Relaxed structures: BiOCl on BiClTe

In the stack, the two sheets are strained by up to about 3% to share a cell.

The stack (Bi35Cl35O24Te11), relaxed in r2SCAN+rVV10:
105
Lattice="11.3947 0 0 0.3959 15.3519 0 0 0 26.201" pbc="T T F"
Cl 2.435 0.437 7.019
Cl 9.724 1.841 7.02
Cl 5.621 3.238 7.018
Cl 1.508 4.635 7.019
Cl 8.79 6.038 7.019
Cl 4.682 7.426 7.023
Cl 0.572 8.82 7.021
Cl 7.858 10.229 7.024
Cl 3.757 11.606 7.024
Cl 11.044 13.005 7.024
Cl 6.94 14.407 7.023
Bi 7.288 1.388 8.624
Bi 3.183 2.785 8.606
Bi 10.464 4.184 8.611
Bi 6.362 5.577 8.623
Bi 2.253 6.978 8.614
Bi 9.537 8.369 8.623
Bi 5.435 9.766 8.631
Bi 1.325 11.16 8.625
Bi 8.611 12.555 8.632
Bi 4.506 13.95 8.623
Bi 0.396 15.345 8.616
Te 0.754 2.357 10.345
Te 4.86 0.943 10.371
Te 8.032 3.749 10.374
Te 3.917 5.127 10.355
Te 11.202 6.546 10.356
Te 7.099 7.929 10.385
Te 2.989 9.321 10.373
Te 10.283 10.728 10.383
Te 6.179 12.115 10.39
Te 2.081 13.515 10.37
Te 9.366 14.917 10.38
Cl 8.062 5.927 13.845
Cl 0.566 9.758 13.847
Cl 8.158 9.769 13.847
Cl 4.455 13.606 13.844
Cl 0.35 2.079 13.9
Cl 4.149 2.106 13.864
Cl 7.955 2.075 13.855
Cl 0.474 5.91 13.884
Cl 4.268 5.944 13.885
Cl 4.374 9.77 13.862
Cl 0.641 13.603 13.861
Cl 8.248 13.593 13.856
Bi 2.21 0.169 15.265
Bi 6.008 0.169 15.26
Bi 9.804 0.17 15.26
Bi 2.308 4.009 15.267
Bi 6.107 4.009 15.264
Bi 9.902 4.01 15.265
Bi 2.406 7.849 15.264
Bi 6.205 7.849 15.258
Bi 10.001 7.849 15.262
Bi 2.506 11.685 15.262
Bi 6.304 11.685 15.255
Bi 10.1 11.685 15.258
O 0.31 0.168 16.548
O 4.108 0.17 16.545
O 7.904 0.169 16.546
O 2.259 2.088 16.535
O 6.057 2.089 16.531
O 9.852 2.088 16.535
O 4.21 4.009 16.548
O 8.005 4.008 16.546
O 2.359 5.929 16.536
O 6.158 5.928 16.532
O 9.953 5.928 16.532
O 0.508 7.847 16.546
O 4.308 7.849 16.547
O 8.107 7.847 16.545
O 2.457 9.767 16.531
O 6.256 9.766 16.532
O 10.053 9.765 16.53
O 0.608 11.684 16.544
O 4.405 11.685 16.544
O 8.204 11.684 16.545
O 2.555 13.603 16.531
O 6.353 13.604 16.531
O 10.15 13.601 16.533
O 0.408 4.008 16.55
Bi 0.359 2.089 17.821
Bi 4.158 2.09 17.822
Bi 7.956 2.088 17.822
Bi 0.458 5.928 17.821
Bi 4.257 5.929 17.821
Bi 8.054 5.929 17.822
Bi 0.557 9.766 17.821
Bi 4.357 9.766 17.82
Bi 8.153 9.767 17.82
Bi 0.655 13.604 17.821
Bi 4.456 13.602 17.821
Bi 8.252 13.603 17.82
Cl 2.208 0.167 19.219
Cl 6.005 0.168 19.22
Cl 9.803 0.167 19.22
Cl 2.307 4.006 19.22
Cl 6.105 4.006 19.22
Cl 9.902 4.006 19.22
Cl 2.405 7.845 19.22
Cl 6.204 7.844 19.22
Cl 10.002 7.844 19.22
Cl 2.504 11.682 19.219
Cl 6.302 11.682 19.22
Cl 10.101 11.681 19.22
